Relaxed structures from a DFT study of a Si vacancy near the interface of Si4O5N2 on Si(001)

They can include metastable forms and reference structures, such as a clean host or a free molecule. Learned potentials proposed many of the starting structures, and made any amorphous part.

A periodic cell (H6N22O54Si153, charge -2), relaxed in r2SCAN:
235
Lattice="11.5491 0 0 0 11.5491 0 -0.5436 -0.5228 28.8671" pbc="T T T"
O 10.877 7.296 0.177
O 0.351 11.341 0.332
O 3.242 11.306 0.326
Si 10.255 11.417 0.536
Si 9.266 3.839 0.596
O 5.077 6.005 0.625
Si 2.16 3.556 0.682
Si 4.524 7.526 0.674
Si 4.877 11.24 0.677
Si 5.149 3.28 0.862
Si 9.435 7.441 1.035
Si 2.229 7.582 1.055
Si 1.801 11.344 1.158
Si 9.513 1.788 1.841
O 5.541 8.069 1.821
Si 9.496 9.573 1.994
Si 5.405 5.231 2.087
Si 1.745 5.517 2.061
Si 5.408 1.46 2.18
Si 1.796 1.826 2.26
Si 9.34 5.509 2.259
Si 5.453 9.634 2.349
Si 1.764 9.414 2.417
Si 7.519 1.72 3.282
Si 11.314 1.866 3.44
Si 7.337 5.599 3.438
Si 7.549 9.643 3.42
Si 11.359 5.549 3.479
Si 11.289 9.436 3.55
Si 3.576 5.542 3.58
Si 3.621 1.757 3.706
Si 3.603 9.485 3.823
Si 7.423 7.603 4.729
Si 7.56 -0.068 4.837
Si 7.426 3.642 4.756
Si 11.338 11.443 4.793
Si 11.327 3.692 4.915
Si 11.295 7.491 4.872
Si 3.533 7.435 5.038
Si 3.541 3.72 5.059
Si 3.621 11.425 5.054
Si 9.463 -0.109 6.211
Si 5.567 3.692 6.241
Si 9.341 3.738 6.172
Si 5.563 7.525 6.216
Si 9.325 7.482 6.152
Si 1.657 11.425 6.249
Si 5.637 11.421 6.236
Si 1.539 7.389 6.436
Si 1.57 3.813 6.461
Si 1.69 9.474 7.53
Si 9.454 9.454 7.501
Si 1.713 1.767 7.597
Si 5.618 1.77 7.6
Si 9.467 1.811 7.562
Si 5.552 5.622 7.614
Si 9.589 5.623 7.569
Si 5.607 9.47 7.56
Si 1.029 5.621 8.237
Si 3.674 1.765 8.921
Si 7.552 1.768 8.929
Si 3.493 5.632 8.935
Si 7.58 5.628 8.859
Si 3.641 9.484 8.873
Si 7.552 9.481 8.896
Si 11.371 9.48 8.917
Si -0.161 1.782 8.965
Si 0.071 3.847 10.026
Si 0.052 7.434 10.025
Si 7.609 3.714 10.23
Si 7.617 7.55 10.235
Si -0.155 -0.16 10.297
Si 3.679 -0.166 10.269
Si 7.551 -0.159 10.296
Si 3.752 3.691 10.268
Si 3.718 7.584 10.263
Si 9.634 3.723 11.421
Si 9.651 7.547 11.446
Si 5.597 -0.157 11.639
Si 1.827 3.646 11.602
Si 5.689 3.691 11.597
Si 1.794 7.587 11.624
Si 5.668 7.66 11.574
Si 1.789 -0.168 11.675
Si 9.492 -0.149 11.655
Si 9.569 5.62 12.754
Si 5.602 5.699 12.82
Si 9.542 1.826 12.94
Si 1.813 5.595 12.913
Si 1.799 1.763 13.039
Si 5.628 1.769 12.987
Si 9.538 9.446 12.968
Si 1.856 9.466 13.066
Si 5.678 9.521 13.079
Si 7.604 5.777 13.978
Si -0.154 5.446 14.205
Si 7.575 1.757 14.306
Si 3.746 5.678 14.275
Si -0.137 1.72 14.401
Si 3.734 1.82 14.41
Si -0.108 9.421 14.364
Si 7.643 9.611 14.443
Si 3.773 9.467 14.501
Si 7.396 3.873 15.245
Si -0.078 7.365 15.5
Si 7.592 7.546 15.54
Si 3.663 3.814 15.722
Si -0.154 -0.23 15.775
Si 3.785 -0.094 15.793
Si -0.215 3.623 15.8
Si 3.782 7.48 15.844
Si 7.686 -0.002 15.994
Si 9.119 3.863 16.724
Si 9.534 7.085 16.748
Si 5.679 4.451 16.759
Si 5.833 6.803 16.898
Si 1.732 6.884 16.902
Si 1.784 0.176 16.992
H 1.768 1.675 17.033
Si 1.75 4.376 17.04
Si 5.629 -0.031 17.276
Si 9.717 -0.031 17.447
N 9.325 5.432 17.403
O 8.352 2.768 17.768
O 1.405 7.834 18.221
O 5.409 10.127 18.199
O 6.091 3.963 18.319
N 5.692 1.349 18.418
N 9.799 7.641 18.401
O 10.272 1.121 18.525
O 2.015 3.726 18.545
O 6.332 6.987 18.467
O 9.504 10.248 18.45
Si 6.945 2.606 18.582
Si 9.723 6.015 18.933
Si 1.871 -0.048 19.331
Si 9.413 8.946 19.4
O 11.148 5.45 19.467
O 3.443 8.678 19.55
Si 4.459 9.951 19.527
N 3.589 -0.095 19.599
Si 1.833 8.377 19.672
Si 4.572 1.328 19.774
N 1.073 1.495 19.941
Si 7.161 7.073 19.854
Si 10.896 1.328 20.023
Si 1.948 3.048 20.018
N 7.827 8.673 20.003
N 1.213 9.996 20.045
O 7.439 2.32 20.094
N 8.505 5.935 20.114
N 3.509 2.526 20.568
O 1.375 7.112 20.68
O 10.394 9.033 20.75
O 7.589 -0.303 20.81
Si 0.46 5.711 20.821
O 5.434 9.713 20.798
O 10.634 0.002 20.905
O 10.178 2.503 20.895
H 6.158 6.849 20.897
O 1.344 4.302 20.972
Si 7.038 9.743 21.059
Si 7.076 1.188 21.218
Si -0.078 10.198 21.167
N 5.397 1.163 21.332
Si 9.019 5.657 21.722
N 10.755 5.882 22.035
H 2.935 0.503 22.075
Si 3.905 1.6 22.064
O 8.641 4.161 22.209
Si 9.274 2.679 22.255
O 8.018 1.657 22.446
O 8.083 6.689 22.557
O 7.318 9.263 22.598
O 0.548 10.37 22.668
Si 7.216 7.814 23.322
O 5.624 7.437 23.378
O 3.966 2.027 23.642
O 10.178 2.457 23.569
Si 10.942 6.17 23.729
H 1.208 4.707 23.767
O 10.779 7.754 24.082
Si 0.995 10.892 24.165
N 0.838 5.465 24.326
O 3.209 8.087 24.347
O 2.5 -0.057 24.368
H 7.05 4.383 24.35
O 9.622 5.544 24.46
O 0.034 0.553 24.627
Si 4.692 7.513 24.705
Si 3.572 1.043 24.924
N 7.813 7.753 24.928
Si 10.469 1.672 24.951
N 0.858 9.489 25.132
N 7.088 4.952 25.184
Si 8.362 6.089 25.332
O 4.586 6.023 25.379
Si 10.883 8.762 25.359
O 9.764 9.921 25.449
O 4.886 0.263 25.457
O 9.185 0.922 25.597
Si 2.177 8.504 25.553
N 5.353 8.618 25.843
O 10.978 2.786 25.992
Si 1.32 5.55 25.987
O 3.004 1.97 26.12
Si 7.034 8.832 26.053
N 7.243 10.556 26.051
Si 5.71 5.138 26.189
O 1.782 7.081 26.223
Si 8.873 11.023 26.265
O 2.452 4.476 26.407
Si 5.896 -0.09 26.703
O 10.859 7.915 26.729
O 2.939 9.388 26.655
N 5.07 3.67 26.814
Si 3.373 3.289 27.036
N -0.027 5.256 27.022
N 8.844 6.16 26.954
Si 4.423 9.091 27.203
O 6.448 1.295 27.339
Si -0.429 3.615 27.372
O 6.268 6.031 27.434
Si 10.431 6.515 27.446
O 7.433 8.375 27.564
N 5.063 10.522 27.925
O 9.205 11.027 27.851
Si 6.041 2.753 27.972
Si 7.602 6.79 27.975
O 0.691 2.832 28.216
O 4.316 7.85 28.212
O 9.846 3.595 28.327
O 7.401 3.449 28.492
H 1.178 7.296 28.559
N 3.152 2.979 28.74

A periodic cell (H6N22O54Si153, charge -2), relaxed in r2SCAN:
235
Lattice="11.5491 0 0 0 11.5491 0 -0.5436 -0.5228 28.8671" pbc="T T T"
O 10.941 7.29 0.164
O 0.449 11.343 0.325
O 3.367 11.305 0.376
Si 10.351 11.411 0.537
Si 9.334 3.837 0.593
O 5.222 6.025 0.622
Si 2.225 3.56 0.683
Si 4.621 7.528 0.686
Si 5.015 11.254 0.678
Si 5.227 3.294 0.858
Si 9.506 7.442 1.032
Si 2.321 7.571 1.055
Si 1.897 11.341 1.165
Si 9.61 1.789 1.841
O 5.626 8.077 1.841
Si 9.603 9.569 2
Si 5.532 5.239 2.083
Si 1.831 5.515 2.07
Si 5.552 1.475 2.169
Si 1.883 1.827 2.262
Si 9.427 5.509 2.258
Si 5.621 9.653 2.338
Si 1.867 9.408 2.42
Si 7.655 1.758 3.332
Si 11.396 1.87 3.447
Si 3.704 5.558 3.538
Si 7.462 5.592 3.494
Si 11.442 5.55 3.484
Si 7.697 9.602 3.474
Si 11.383 9.431 3.557
Si 3.755 1.733 3.654
Si 3.755 9.556 3.763
Si 7.611 -0.068 4.833
Si 11.387 11.444 4.797
Si 3.775 3.685 4.949
Si 7.658 3.694 4.881
Si 11.429 3.695 4.925
Si 3.771 7.51 4.906
Si 7.661 7.545 4.859
Si 11.408 7.489 4.88
Si 3.668 11.446 5.064
Si 9.491 -0.105 6.199
Si 5.726 3.687 6.249
Si 1.81 7.482 6.211
Si 5.72 7.53 6.218
Si 5.681 11.424 6.237
Si 1.82 3.731 6.261
Si 1.687 11.433 6.268
Si 9.591 3.833 6.41
Si 9.591 7.389 6.39
Si 1.7 9.454 7.527
Si 9.463 9.483 7.506
Si 1.718 1.798 7.604
Si 5.642 1.768 7.606
Si 9.476 1.782 7.572
Si 1.585 5.627 7.644
Si 5.781 5.622 7.608
Si 5.63 9.474 7.561
Si 10.127 5.621 8.256
Si 3.679 5.63 8.83
Si 3.671 1.757 8.909
Si 3.637 9.486 8.857
Si 7.548 9.476 8.915
Si 11.343 9.48 8.913
Si 7.548 1.768 8.953
Si 11.355 1.778 8.97
Si 7.748 5.629 8.984
Si 11.145 3.851 10.023
Si 11.155 7.429 10.013
Si 3.612 3.707 10.215
Si 3.589 7.563 10.209
Si -0.184 -0.166 10.301
Si 3.64 -0.171 10.263
Si 7.511 -0.163 10.311
Si 7.464 3.693 10.293
Si 7.477 7.571 10.297
Si 1.591 3.73 11.445
Si 1.572 7.498 11.473
Si 5.54 -0.161 11.645
Si 9.399 3.628 11.583
Si 5.517 3.688 11.602
Si 9.428 7.631 11.594
Si 5.503 7.66 11.581
Si 1.736 -0.171 11.663
Si 9.44 -0.157 11.673
Si 9.434 5.618 12.792
Si 5.485 5.698 12.823
Si 1.661 1.814 12.947
Si 1.676 5.59 12.869
Si 5.509 1.764 12.992
Si 9.399 1.764 13.036
Si 1.721 9.409 12.977
Si 5.562 9.517 13.087
Si 9.406 9.493 13.061
Si 7.475 5.778 14.008
Si -0.264 5.444 14.205
Si 3.617 5.677 14.247
Si -0.222 1.717 14.4
Si 7.432 1.727 14.358
Si 3.589 1.836 14.368
Si -0.191 9.42 14.369
Si 3.634 9.443 14.464
Si 7.508 9.623 14.495
Si 7.291 3.864 15.26
Si -0.161 7.361 15.499
Si 7.494 7.547 15.571
Si 3.559 3.817 15.703
Si -0.219 -0.228 15.78
Si 3.668 -0.096 15.752
Si 11.247 3.618 15.8
Si 3.687 7.47 15.832
Si 7.574 -0.014 16.037
Si 9.03 3.86 16.721
Si 5.577 4.445 16.764
Si 9.456 7.081 16.753
Si 5.743 6.798 16.924
Si 1.648 6.877 16.9
Si 1.708 0.178 17.003
Si 1.663 4.37 17.04
H 1.694 1.675 17.05
Si 5.527 -0.038 17.267
N 9.252 5.426 17.404
Si 9.644 -0.038 17.457
O 8.267 2.763 17.766
O 1.34 7.84 18.215
O 5.307 10.115 18.18
O 5.99 3.947 18.321
N 5.607 1.337 18.415
N 9.749 7.629 18.405
O 10.201 1.112 18.537
O 1.951 3.713 18.538
O 6.25 6.968 18.495
O 9.461 10.234 18.455
Si 6.859 2.598 18.578
Si 9.672 6.002 18.932
Si 1.812 -0.058 19.336
Si 9.369 8.934 19.407
O 11.1 5.434 19.457
Si 4.396 9.939 19.533
N 3.524 -0.108 19.617
O 3.387 8.663 19.559
Si 1.777 8.37 19.667
Si 4.508 1.314 19.78
N 1.016 1.485 19.942
Si 7.111 7.06 19.866
Si 10.839 1.317 20.03
Si 1.895 3.036 20.012
N 7.777 8.663 20
N 1.156 9.985 20.043
O 7.363 2.321 20.089
N 8.463 5.924 20.121
N 3.455 2.522 20.566
O 1.332 7.097 20.667
O 7.537 -0.301 20.799
Si 0.422 5.698 20.806
O 10.346 9.025 20.762
O 5.391 9.705 20.789
O 10.587 -0.007 20.921
O 10.123 2.495 20.899
H 6.127 6.838 20.928
O 1.301 4.291 20.966
Si 6.995 9.742 21.054
Si 7.021 1.188 21.217
Si -0.12 10.19 21.178
N 5.34 1.15 21.335
Si 8.999 5.652 21.726
N 10.737 5.872 22.029
H 2.867 0.532 22.092
Si 3.858 1.61 22.069
O 8.613 4.162 22.228
Si 9.232 2.673 22.266
O 7.967 1.66 22.442
O 8.092 6.703 22.561
O 7.299 9.274 22.592
O 0.538 10.367 22.668
Si 7.23 7.828 23.326
O 5.644 7.435 23.385
O 3.953 2.04 23.643
O 10.146 2.444 23.573
H 1.248 4.724 23.735
Si 10.961 6.168 23.717
O 10.81 7.756 24.068
Si 1.017 10.893 24.158
H 7.083 4.398 24.342
N 0.865 5.466 24.306
O 2.525 -0.063 24.378
O 3.245 8.106 24.351
O 9.649 5.547 24.46
O 0.063 0.565 24.607
Si 4.722 7.523 24.714
Si 3.599 1.042 24.926
N 7.844 7.766 24.925
Si 10.496 1.676 24.951
N 0.893 9.491 25.128
N 7.119 4.968 25.175
Si 8.393 6.101 25.33
Si 10.92 8.759 25.347
O 4.931 0.27 25.431
O 4.614 6.037 25.393
O 9.806 9.922 25.44
O 9.233 0.925 25.629
Si 2.212 8.512 25.559
N 5.391 8.63 25.845
O 11.034 2.789 25.979
Si 1.363 5.548 25.966
N 7.294 10.563 26.045
O 3.055 1.961 26.141
Si 7.073 8.841 26.056
Si 5.749 5.153 26.187
O 1.824 7.078 26.211
Si 8.925 11.017 26.276
O 2.496 4.47 26.389
Si 5.947 -0.074 26.677
O 10.904 7.912 26.717
O 2.972 9.385 26.673
N 5.119 3.681 26.809
N 8.888 6.167 26.949
Si 3.425 3.295 27.036
N 0.021 5.255 27.005
Si 4.467 9.11 27.207
O 6.502 1.312 27.307
Si -0.368 3.614 27.362
O 6.32 6.049 27.424
Si 10.48 6.511 27.433
O 7.481 8.386 27.566
N 5.124 10.544 27.901
O 9.275 10.999 27.858
Si 6.102 2.763 27.958
Si 7.654 6.801 27.976
O 0.76 2.844 28.21
O 4.387 7.885 28.238
O 9.909 3.59 28.319
O 7.466 3.447 28.489
H 1.262 7.283 28.561
N 3.22 2.999 28.747

A periodic cell (H6N22O54Si153, charge -1, net moment 1 μB), relaxed in r2SCAN:
235
Lattice="11.5491 0 0 0 11.5491 0 -0.5436 -0.5228 28.8671" pbc="T T T"
O 10.899 7.286 0.17
O 0.386 11.297 0.335
O 3.278 11.298 0.343
Si 10.293 11.396 0.535
Si 9.293 3.823 0.585
O 5.102 5.988 0.616
Si 2.177 3.541 0.677
Si 4.545 7.507 0.668
Si 4.915 11.213 0.674
Si 5.16 3.269 0.855
Si 9.46 7.425 1.026
Si 2.251 7.565 1.051
Si 1.833 11.324 1.163
Si 9.578 1.778 1.837
O 5.554 8.04 1.832
Si 9.518 9.553 1.996
Si 5.488 1.429 2.134
Si 5.423 5.222 2.079
Si 1.772 5.501 2.06
Si 1.836 1.808 2.256
Si 9.376 5.494 2.251
Si 1.79 9.389 2.425
Si 5.443 9.595 2.377
Si 7.587 1.707 3.263
Si 7.368 5.586 3.418
Si 7.562 9.636 3.408
Si 11.367 1.873 3.453
Si 11.39 5.537 3.478
Si 3.703 1.66 3.641
Si 3.603 5.508 3.576
Si 11.314 9.431 3.557
Si 3.593 9.406 3.876
Si 7.518 3.634 4.734
Si 7.404 7.598 4.699
Si 7.572 -0.074 4.825
Si 11.362 11.442 4.795
Si -0.078 3.705 4.94
Si 11.309 7.473 4.881
Si 3.686 3.612 4.951
Si 3.49 7.343 5.116
Si 3.631 11.378 5.058
Si 9.449 3.723 6.149
Si 9.312 7.555 6.111
Si 9.472 -0.088 6.193
Si 5.665 3.649 6.203
Si 5.569 7.507 6.211
Si 5.65 11.402 6.226
Si 1.665 11.405 6.261
Si 1.829 3.775 6.373
Si 1.46 7.298 6.553
Si 9.457 5.672 7.503
Si 9.428 9.498 7.503
Si 1.758 1.778 7.58
Si 5.64 1.751 7.588
Si 9.477 1.821 7.559
Si 5.671 5.586 7.566
Si 1.667 9.442 7.553
Si 5.597 9.457 7.552
Si 0.037 5.903 8.557
Si 3.643 5.559 8.778
Si 3.696 1.738 8.915
Si 7.559 1.769 8.927
Si -0.141 1.857 8.921
Si 7.581 5.635 8.929
Si 3.628 9.47 8.866
Si 7.527 9.497 8.9
Si 11.336 9.584 8.918
Si -0.026 3.897 10.067
Si 3.745 3.693 10.212
Si 3.663 7.516 10.166
Si -0.145 7.636 10.196
Si 3.677 -0.183 10.266
Si -0.166 -0.065 10.303
Si 7.539 -0.146 10.305
Si 7.578 3.698 10.252
Si 7.545 7.586 10.259
Si 9.567 3.736 11.48
Si 5.582 -0.152 11.646
Si 1.817 3.706 11.556
Si 5.647 3.696 11.599
Si 1.77 7.578 11.595
Si 9.496 7.627 11.578
Si 5.576 7.656 11.559
Si 1.781 -0.143 11.664
Si 9.474 -0.11 11.666
Si 9.518 5.644 12.797
Si 5.563 5.706 12.817
Si 1.781 5.613 12.917
Si 1.77 1.803 13.005
Si 5.599 1.777 12.989
Si 9.507 1.843 12.977
Si 1.827 9.476 13.039
Si 9.483 9.52 13.036
Si 5.639 9.521 13.076
Si 7.549 5.793 14.002
Si -0.183 5.46 14.216
Si 7.534 1.77 14.327
Si 3.715 5.695 14.278
Si -0.15 1.74 14.4
Si 3.698 1.846 14.397
Si -0.124 9.436 14.37
Si 3.736 9.479 14.494
Si 7.585 9.639 14.478
Si 7.355 3.886 15.261
Si -0.099 7.38 15.505
Si 7.562 7.564 15.559
Si 3.633 3.831 15.723
Si -0.164 -0.211 15.776
Si 3.751 -0.073 15.78
Si -0.238 3.634 15.808
Si 3.757 7.495 15.847
Si 7.655 0.016 16.015
Si 9.091 3.874 16.726
Si 5.647 4.465 16.775
Si 9.513 7.096 16.755
Si 5.807 6.818 16.916
Si 1.709 6.894 16.907
Si 1.766 0.193 17
H 1.75 1.691 17.035
Si 1.727 4.387 17.049
Si 5.599 -0.013 17.276
N 9.309 5.441 17.4
Si 9.701 -0.022 17.454
O 8.326 2.777 17.765
O 1.385 7.85 18.218
O 5.38 10.137 18.182
O 6.065 3.972 18.328
N 5.666 1.361 18.415
N 9.789 7.646 18.4
O 9.496 10.249 18.444
O 10.256 1.127 18.528
O 2.003 3.727 18.543
O 6.309 6.995 18.48
Si 6.922 2.615 18.588
Si 9.715 6.02 18.934
Si 1.858 -0.042 19.339
Si 9.404 8.95 19.403
O 11.142 5.455 19.458
O 3.431 8.682 19.54
Si 4.445 9.956 19.523
N 3.574 -0.09 19.599
Si 1.822 8.384 19.672
Si 4.555 1.333 19.779
N 1.06 1.499 19.941
Si 7.152 7.075 19.863
Si 10.883 1.331 20.029
Si 1.938 3.051 20.021
N 7.817 8.677 20.002
N 1.202 10.001 20.043
O 7.422 2.323 20.094
N 8.497 5.936 20.113
N 3.497 2.531 20.573
O 1.368 7.115 20.672
O 10.386 9.035 20.749
O 7.579 -0.299 20.808
Si 0.454 5.714 20.815
O 5.426 9.716 20.787
O 10.626 0.003 20.909
O 10.164 2.506 20.898
H 6.153 6.85 20.91
O 1.336 4.306 20.968
Si 7.028 9.747 21.06
Si 7.064 1.191 21.221
Si -0.085 10.199 21.171
N 5.384 1.162 21.332
Si 9.018 5.657 21.722
N 10.754 5.881 22.029
H 2.916 0.514 22.078
Si 3.896 1.603 22.071
O 8.636 4.163 22.213
Si 9.264 2.679 22.261
O 8.005 1.661 22.447
O 8.092 6.696 22.554
O 7.309 9.266 22.597
O 0.551 10.361 22.666
Si 7.223 7.816 23.322
O 5.634 7.427 23.377
O 3.975 2.018 23.65
O 10.17 2.451 23.572
Si 10.952 6.165 23.723
H 1.227 4.711 23.752
O 10.789 7.75 24.077
Si 1.006 10.883 24.162
H 7.059 4.382 24.342
N 0.848 5.459 24.318
O 3.222 8.081 24.348
O 2.512 -0.071 24.369
O 9.633 5.538 24.456
O 0.043 0.545 24.615
Si 4.703 7.503 24.703
Si 3.584 1.028 24.928
Si 10.482 1.664 24.948
N 7.826 7.749 24.926
N 0.872 9.481 25.131
N 7.101 4.946 25.179
Si 8.374 6.084 25.326
O 4.597 6.015 25.381
Si 10.897 8.754 25.355
O 4.897 0.249 25.467
O 9.78 9.914 25.45
O 9.205 0.917 25.614
Si 2.189 8.495 25.553
N 5.369 8.606 25.841
O 11.011 2.775 25.983
Si 1.335 5.541 25.977
O 3.016 1.954 26.126
Si 7.05 8.823 26.055
N 7.262 10.547 26.058
Si 5.724 5.129 26.184
O 1.797 7.07 26.222
Si 8.892 11.014 26.27
O 2.465 4.463 26.403
Si 5.913 -0.103 26.707
O 10.875 7.906 26.726
O 2.951 9.372 26.664
N 5.085 3.659 26.81
N 8.859 6.151 26.949
Si 3.388 3.278 27.028
N -0.01 5.246 27.016
Si 4.439 9.074 27.199
O 6.46 1.281 27.351
Si -0.412 3.606 27.361
O 6.284 6.016 27.435
Si 10.447 6.505 27.437
O 7.446 8.363 27.567
N 5.087 10.497 27.927
O 9.231 11.009 27.858
Si 6.054 2.745 27.969
Si 7.618 6.777 27.969
O 0.692 2.821 28.227
O 4.342 7.841 28.218
O 9.85 3.584 28.301
O 7.409 3.434 28.513
H 1.194 7.285 28.558
N 3.165 2.967 28.736

A periodic cell (H6N22O54Si153, charge -1, net moment 1 μB), relaxed in r2SCAN:
235
Lattice="11.5491 0 0 0 11.5491 0 -0.5436 -0.5228 28.8671" pbc="T T T"
O 10.894 7.3 0.174
O 3.267 11.325 0.338
O 0.372 11.37 0.326
Si 10.277 11.44 0.53
Si 9.283 3.855 0.587
O 5.105 6.031 0.62
Si 2.176 3.57 0.671
Si 4.541 7.547 0.672
Si 4.906 11.266 0.66
Si 5.171 3.294 0.847
Si 9.453 7.459 1.024
Si 2.244 7.601 1.039
Si 1.818 11.364 1.154
Si 9.536 1.812 1.846
O 5.532 8.086 1.845
Si 1.765 5.536 2.047
Si 9.526 9.592 1.982
Si 5.437 5.244 2.069
Si 5.425 1.485 2.182
Si 9.36 5.528 2.249
Si 1.809 1.848 2.259
Si 5.503 9.669 2.322
Si 1.784 9.431 2.407
Si 7.541 1.728 3.277
Si 7.365 5.607 3.435
Si 7.59 9.645 3.415
Si 11.334 1.898 3.453
Si 11.38 5.575 3.465
Si 11.308 9.465 3.545
Si 3.609 5.574 3.551
Si 3.634 1.8 3.702
Si 3.648 9.574 3.776
Si 7.441 3.646 4.746
Si 7.497 7.599 4.738
Si 7.57 -0.064 4.827
Si 11.345 -0.078 4.796
Si 11.329 3.74 4.928
Si 3.657 7.518 4.931
Si 11.325 7.512 4.857
Si 3.628 -0.07 5.059
Si 3.565 3.771 5.051
Si 5.648 -0.112 6.228
Si 5.586 3.691 6.231
Si 9.343 3.709 6.189
Si 9.395 7.444 6.202
Si 5.626 7.555 6.199
Si 9.464 11.422 6.204
Si 1.66 -0.023 6.252
Si 1.687 7.578 6.267
Si 1.586 3.884 6.464
Si 9.469 9.439 7.501
Si 1.728 9.57 7.516
Si 5.607 1.777 7.6
Si 9.439 1.776 7.566
Si 1.685 1.851 7.642
Si 9.511 5.545 7.639
Si 5.613 5.632 7.568
Si 5.631 9.488 7.553
Si 1.485 5.904 7.957
Si 7.527 1.748 8.94
Si 3.663 1.78 8.924
Si 7.541 5.596 8.907
Si 3.654 5.681 8.939
Si -0.15 9.439 8.883
Si 3.667 9.514 8.868
Si 7.566 9.467 8.898
Si 11.334 1.757 8.981
Si 0.133 7.356 9.938
Si 11.325 3.752 10.166
Si 7.624 7.536 10.239
Si 3.672 -0.151 10.276
Si 7.537 -0.181 10.303
Si 3.668 3.705 10.262
Si 7.515 3.672 10.269
Si 3.767 7.624 10.273
Si -0.165 11.34 10.297
Si 9.684 7.451 11.397
Si 5.584 -0.167 11.649
Si 9.462 3.595 11.567
Si 1.71 3.663 11.563
Si 5.594 3.68 11.616
Si 1.821 7.548 11.6
Si 5.695 7.659 11.602
Si 1.773 -0.178 11.669
Si 9.477 -0.205 11.658
Si 9.535 5.571 12.774
Si 5.574 5.69 12.833
Si 1.786 5.575 12.915
Si 9.547 9.376 12.941
Si 9.458 1.718 13.023
Si 1.747 1.764 13.018
Si 5.576 1.752 13.003
Si 1.839 9.445 13.044
Si 5.669 9.514 13.094
Si 7.575 5.765 13.995
Si -0.179 5.423 14.213
Si 3.717 5.659 14.28
Si -0.171 1.691 14.412
Si 7.503 1.704 14.357
Si 3.678 1.8 14.408
Si -0.117 9.389 14.357
Si 7.642 9.574 14.439
Si 3.752 9.44 14.498
Si 7.377 3.848 15.249
Si -0.1 7.341 15.505
Si 7.566 7.525 15.559
Si 3.639 3.793 15.723
Si -0.169 -0.263 15.775
Si 3.753 -0.117 15.79
Si -0.236 3.598 15.808
Si 3.756 7.458 15.85
Si 7.657 -0.052 16.015
Si 9.098 3.842 16.73
Si 5.659 4.429 16.759
Si 9.514 7.064 16.759
Si 5.808 6.783 16.914
Si 1.708 6.864 16.911
Si 1.762 0.145 17.002
H 1.739 1.644 17.027
Si 1.73 4.356 17.045
Si 5.602 -0.07 17.284
N 9.305 5.41 17.407
Si 9.702 -0.059 17.453
O 8.33 2.739 17.762
O 1.385 7.821 18.223
O 5.371 10.088 18.196
O 6.067 3.932 18.312
N 5.675 1.316 18.415
N 9.788 7.617 18.406
O 10.261 1.099 18.518
O 1.996 3.7 18.542
O 6.307 6.96 18.479
O 9.495 10.221 18.452
Si 6.924 2.578 18.581
Si 9.708 5.991 18.94
Si 1.855 -0.071 19.342
Si 9.401 8.922 19.408
O 11.133 5.424 19.468
Si 4.437 9.923 19.538
N 3.572 -0.119 19.605
O 3.424 8.65 19.562
Si 1.814 8.356 19.679
Si 4.557 1.302 19.776
N 1.058 1.473 19.941
Si 7.145 7.053 19.864
Si 10.88 1.309 20.021
Si 1.934 3.025 20.018
N 7.811 8.654 20
N 1.195 9.974 20.05
O 7.42 2.305 20.092
N 8.49 5.917 20.12
N 3.497 2.507 20.561
O 1.36 7.087 20.678
O 7.575 -0.316 20.798
Si 0.447 5.687 20.821
O 10.379 9.014 20.758
O 5.423 9.693 20.8
O 10.614 -0.017 20.902
O 10.161 2.488 20.886
H 6.145 6.832 20.911
O 1.331 4.279 20.971
Si 7.027 9.73 21.056
Si 7.064 1.172 21.218
Si -0.094 10.183 21.174
N 5.384 1.144 21.333
Si 9.011 5.643 21.728
N 10.748 5.868 22.035
H 2.92 0.5 22.081
Si 3.894 1.594 22.063
O 8.631 4.147 22.214
Si 9.264 2.665 22.252
O 8.01 1.641 22.443
O 8.083 6.681 22.562
O 7.321 9.26 22.594
O 0.541 10.37 22.669
Si 7.221 7.814 23.322
O 5.629 7.44 23.38
O 3.958 2.034 23.637
O 10.178 2.45 23.56
Si 10.946 6.17 23.726
H 1.221 4.716 23.761
O 10.783 7.755 24.08
Si 1 10.894 24.163
N 0.846 5.471 24.32
O 3.217 8.1 24.348
O 2.507 -0.058 24.37
H 7.057 4.388 24.353
O 9.63 5.543 24.464
O 0.045 0.558 24.628
Si 4.698 7.524 24.704
Si 3.576 1.047 24.918
Si 10.479 1.676 24.945
N 7.821 7.758 24.927
N 0.865 9.492 25.131
N 7.094 4.961 25.184
Si 8.37 6.095 25.33
O 4.901 0.276 25.442
O 4.59 6.038 25.386
Si 10.891 8.765 25.355
O 9.775 9.926 25.454
O 9.198 0.931 25.602
Si 2.184 8.512 25.554
N 5.364 8.632 25.84
O 10.991 2.795 25.982
Si 1.331 5.558 25.978
Si 7.046 8.843 26.047
N 7.257 10.567 26.045
O 3.018 1.971 26.124
Si 5.719 5.154 26.186
O 1.794 7.087 26.224
Si 8.886 11.032 26.264
O 2.462 4.481 26.402
Si 5.913 -0.072 26.683
O 10.869 7.921 26.729
O 2.945 9.394 26.662
N 5.081 3.682 26.81
Si 3.386 3.297 27.026
N -0.014 5.263 27.018
N 8.854 6.166 26.954
Si 4.436 9.112 27.196
O 6.47 1.31 27.323
Si -0.414 3.622 27.36
O 6.278 6.044 27.434
Si 10.443 6.52 27.44
O 7.444 8.39 27.561
N 5.075 10.551 27.91
O 9.211 11.042 27.855
Si 6.059 2.765 27.955
Si 7.613 6.804 27.967
O 0.706 2.842 28.21
O 4.345 7.886 28.226
O 9.865 3.597 28.324
O 7.413 3.463 28.493
H 1.185 7.322 28.549
N 3.169 2.994 28.738
